Relaxed structures from a DFT study of B on Si's site next to interstitial O in Si (Fd-3m)

They can include metastable forms, forms that only their symmetry keeps from distorting, and reference structures, such as a clean host or a free molecule. Many lattices were held, and may come from another functional. Learned potentials proposed many of the starting structures, and made any amorphous part.

A supercell with the defect (1 B, 1 O and 63 Si atoms, charge -1), relaxed in r2SCAN:
65
Lattice="10.8884 0 0 0 0 10.8885 0 -10.8885 0" pbc="T T T"
Si 0.689 -10.236 0.719
Si 3.383 -7.456 0.699
Si 8.823 -7.486 0.678
Si 0.726 -4.703 0.657
Si 6.063 -4.688 0.679
Si 8.835 -2.037 0.666
Si 6.023 -10.201 0.75
B 3.29 -1.996 0.795
Si 4.595 -3.211 1.895
Si 7.447 -6.089 2.023
Si 10.215 -3.388 2.032
Si 2.116 -0.798 1.968
Si 7.454 -0.682 2.036
Si 4.73 -8.808 2.091
Si 10.197 -8.85 2.053
Si 2.03 -6.085 2.053
Si 3.365 -10.235 3.394
Si 8.831 -10.222 3.404
Si 0.678 -7.48 3.406
Si 6.121 -7.477 3.405
Si 8.849 -4.763 3.379
Si 3.423 -4.703 3.359
Si 6.068 -2.05 3.366
Si 0.7 -2.026 3.383
Si 4.749 -6.131 4.722
Si 7.477 -3.405 4.722
Si 10.237 -0.679 4.737
Si 7.471 -8.856 4.767
Si 2.033 -8.849 4.775
Si 10.206 -6.12 4.764
Si 2.049 -3.387 4.759
Si 4.761 -0.672 4.76
Si 0.687 -10.226 6.142
Si 6.114 -10.221 6.144
Si 3.407 -7.488 6.15
Si 8.855 -7.511 6.118
Si 0.702 -4.766 6.122
Si 6.153 -4.84 6.054
Si 8.899 -2.064 6.074
Si 3.421 -2.042 6.139
Si 4.795 -3.51 7.384
Si 7.558 -0.7 7.415
Si 4.743 -8.882 7.542
Si 10.208 -8.858 7.498
Si 7.495 -6.162 7.477
Si 2.059 -6.09 7.523
Si 10.249 -3.409 7.496
Si 2.052 -0.685 7.522
Si 6.342 -2.291 8.624
Si 0.671 -7.471 8.849
Si 8.908 -4.831 8.823
Si 8.83 -10.22 8.857
Si 6.112 -7.491 8.861
Si 3.405 -4.688 8.905
Si 0.719 -2.054 8.903
Si 3.324 -10.19 8.955
O 5.314 -1.528 9.593
Si 7.433 -8.882 10.229
Si 1.982 -8.799 10.243
Si 4.759 -6.105 10.21
Si 10.244 -6.126 10.222
Si 7.579 -3.499 10.183
Si 10.213 -0.672 10.21
Si 2.191 -3.21 10.375
Si 4.376 -0.669 10.589

A supercell with the defect (1 B, 1 O and 63 Si atoms, charge -1), relaxed in HSE06:
65
Lattice="10.8884 0 0 0 0 10.8885 0 -10.8885 0" pbc="T T T"
Si 0.691 -10.238 0.719
Si 3.383 -7.455 0.699
Si 8.823 -7.487 0.679
Si 0.726 -4.703 0.658
Si 6.062 -4.689 0.681
Si 8.836 -2.038 0.668
Si 6.023 -10.201 0.751
B 3.292 -1.999 0.792
Si 4.594 -3.212 1.894
Si 7.448 -6.089 2.023
Si 10.215 -3.388 2.033
Si 2.12 -0.8 1.964
Si 7.454 -0.681 2.037
Si 10.198 -8.851 2.052
Si 4.73 -8.808 2.092
Si 2.029 -6.085 2.053
Si 3.365 -10.237 3.393
Si 8.831 -10.222 3.404
Si 0.676 -7.481 3.406
Si 6.121 -7.477 3.406
Si 8.848 -4.764 3.381
Si 3.423 -4.703 3.359
Si 6.067 -2.051 3.365
Si 0.701 -2.026 3.382
Si 4.748 -6.131 4.722
Si 7.476 -3.405 4.722
Si 10.238 -0.679 4.736
Si 2.033 -8.85 4.774
Si 7.471 -8.855 4.767
Si 10.205 -6.12 4.764
Si 2.049 -3.387 4.758
Si 4.76 -0.671 4.759
Si 0.685 -10.225 6.142
Si 6.114 -10.221 6.144
Si 3.406 -7.489 6.15
Si 8.854 -7.511 6.119
Si 0.701 -4.766 6.123
Si 6.151 -4.84 6.055
Si 8.9 -2.064 6.073
Si 3.419 -2.042 6.139
Si 4.795 -3.51 7.385
Si 7.559 -0.7 7.414
Si 4.742 -8.882 7.541
Si 10.208 -8.857 7.498
Si 7.495 -6.161 7.478
Si 2.059 -6.09 7.522
Si 10.249 -3.408 7.496
Si 2.051 -0.683 7.522
Si 6.342 -2.291 8.625
Si 0.671 -7.471 8.848
Si 8.908 -4.832 8.824
Si 8.83 -10.22 8.857
Si 6.111 -7.491 8.861
Si 3.404 -4.688 8.905
Si 0.719 -2.054 8.903
Si 3.324 -10.19 8.956
O 5.319 -1.523 9.591
Si 7.433 -8.881 10.229
Si 1.982 -8.799 10.243
Si 4.759 -6.105 10.211
Si 10.244 -6.125 10.223
Si 7.579 -3.499 10.184
Si 10.214 -0.672 10.21
Si 2.191 -3.211 10.376
Si 4.378 -0.671 10.588

A supercell with the defect (1 B, 1 O and 63 Si atoms, charge -1), relaxed in PBEsol:
65
Lattice="10.8884 0 0 0 0 10.8885 0 -10.8885 0" pbc="T T T"
Si 0.698 -10.239 0.73
Si 6.045 -10.243 0.725
Si 3.385 -7.455 0.707
Si 8.828 -7.485 0.68
Si 0.736 -4.702 0.651
Si 6.056 -4.696 0.697
Si 8.848 -2.032 0.686
B 3.311 -2.011 0.793
Si 4.596 -3.213 1.899
Si 7.452 -6.095 2.028
Si 10.23 -3.394 2.036
Si 2.14 -0.805 1.959
Si 10.201 -8.852 2.059
Si 4.738 -8.842 2.066
Si 2.032 -6.082 2.061
Si 7.469 -0.687 2.056
Si 3.372 -10.244 3.396
Si 8.836 -10.216 3.419
Si 0.682 -7.481 3.411
Si 6.124 -7.501 3.388
Si 8.856 -4.766 3.382
Si 3.425 -4.699 3.368
Si 6.071 -2.058 3.371
Si 0.715 -2.024 3.38
Si 4.745 -6.155 4.703
Si 7.483 -3.41 4.726
Si 10.251 -0.678 4.737
Si 2.038 -8.854 4.776
Si 7.469 -8.857 4.78
Si 10.209 -6.122 4.77
Si 2.055 -3.379 4.773
Si 4.766 -0.678 4.768
Si 6.162 -4.874 6.032
Si 0.703 -10.235 6.149
Si 8.859 -7.512 6.126
Si 0.704 -4.766 6.129
Si 8.912 -2.067 6.072
Si 6.116 -10.227 6.157
Si 3.411 -7.495 6.155
Si 3.435 -2.047 6.159
Si 4.81 -3.55 7.369
Si 7.577 -0.7 7.417
Si 10.218 -8.862 7.496
Si 7.497 -6.163 7.486
Si 2.066 -6.088 7.525
Si 10.252 -3.406 7.505
Si 2.069 -0.683 7.542
Si 4.739 -8.889 7.555
Si 6.322 -2.28 8.606
Si 0.647 -7.443 8.845
Si 8.869 -4.789 8.833
Si 8.842 -10.217 8.86
Si 6.112 -7.494 8.866
Si 3.409 -4.688 8.909
Si 0.726 -2.054 8.912
Si 3.295 -10.152 8.984
O 5.125 -1.462 9.351
Si 7.442 -8.883 10.23
Si 4.759 -6.109 10.216
Si 10.219 -6.096 10.22
Si 7.537 -3.454 10.215
Si 10.221 -0.671 10.217
Si 1.947 -8.761 10.258
Si 2.206 -3.207 10.381
Si 4.361 -0.675 10.57

A supercell with the defect (1 B, 1 O and 63 Si atoms, charge -1), relaxed in RPBE:
65
Lattice="10.8884 0 0 0 0 10.8885 0 -10.8885 0" pbc="T T T"
Si 0.696 -10.239 0.729
Si 6.041 -10.229 0.734
Si 3.383 -7.455 0.708
Si 8.827 -7.487 0.679
Si 0.732 -4.702 0.653
Si 6.058 -4.697 0.696
Si 8.844 -2.034 0.682
B 3.312 -2.011 0.789
Si 4.598 -3.217 1.902
Si 7.452 -6.097 2.028
Si 10.226 -3.392 2.036
Si 2.138 -0.804 1.96
Si 10.199 -8.852 2.058
Si 4.735 -8.832 2.075
Si 2.03 -6.082 2.061
Si 7.464 -0.686 2.052
Si 3.372 -10.244 3.396
Si 8.834 -10.218 3.415
Si 0.681 -7.482 3.411
Si 6.124 -7.495 3.395
Si 8.856 -4.768 3.381
Si 3.425 -4.701 3.368
Si 6.072 -2.058 3.372
Si 0.715 -2.026 3.379
Si 4.745 -6.151 4.71
Si 7.483 -3.412 4.725
Si 10.251 -0.678 4.733
Si 2.038 -8.854 4.776
Si 7.468 -8.858 4.779
Si 10.208 -6.123 4.77
Si 2.053 -3.383 4.771
Si 4.766 -0.679 4.768
Si 6.16 -4.866 6.037
Si 0.698 -10.232 6.147
Si 8.857 -7.512 6.126
Si 0.704 -4.768 6.129
Si 8.916 -2.069 6.067
Si 6.117 -10.228 6.157
Si 3.411 -7.495 6.154
Si 3.431 -2.047 6.156
Si 4.805 -3.545 7.373
Si 7.581 -0.704 7.41
Si 10.214 -8.861 7.498
Si 7.495 -6.163 7.485
Si 2.064 -6.091 7.525
Si 10.251 -3.407 7.503
Si 2.063 -0.682 7.537
Si 4.739 -8.889 7.554
Si 6.331 -2.284 8.604
Si 0.649 -7.447 8.846
Si 8.875 -4.796 8.832
Si 8.84 -10.221 8.859
Si 6.112 -7.494 8.866
Si 3.407 -4.692 8.909
Si 0.725 -2.055 8.909
Si 3.293 -10.153 8.978
O 5.169 -1.435 9.37
Si 7.44 -8.885 10.23
Si 4.759 -6.11 10.217
Si 10.221 -6.101 10.222
Si 7.543 -3.463 10.211
Si 10.22 -0.673 10.217
Si 1.949 -8.765 10.257
Si 2.202 -3.212 10.378
Si 4.363 -0.663 10.574
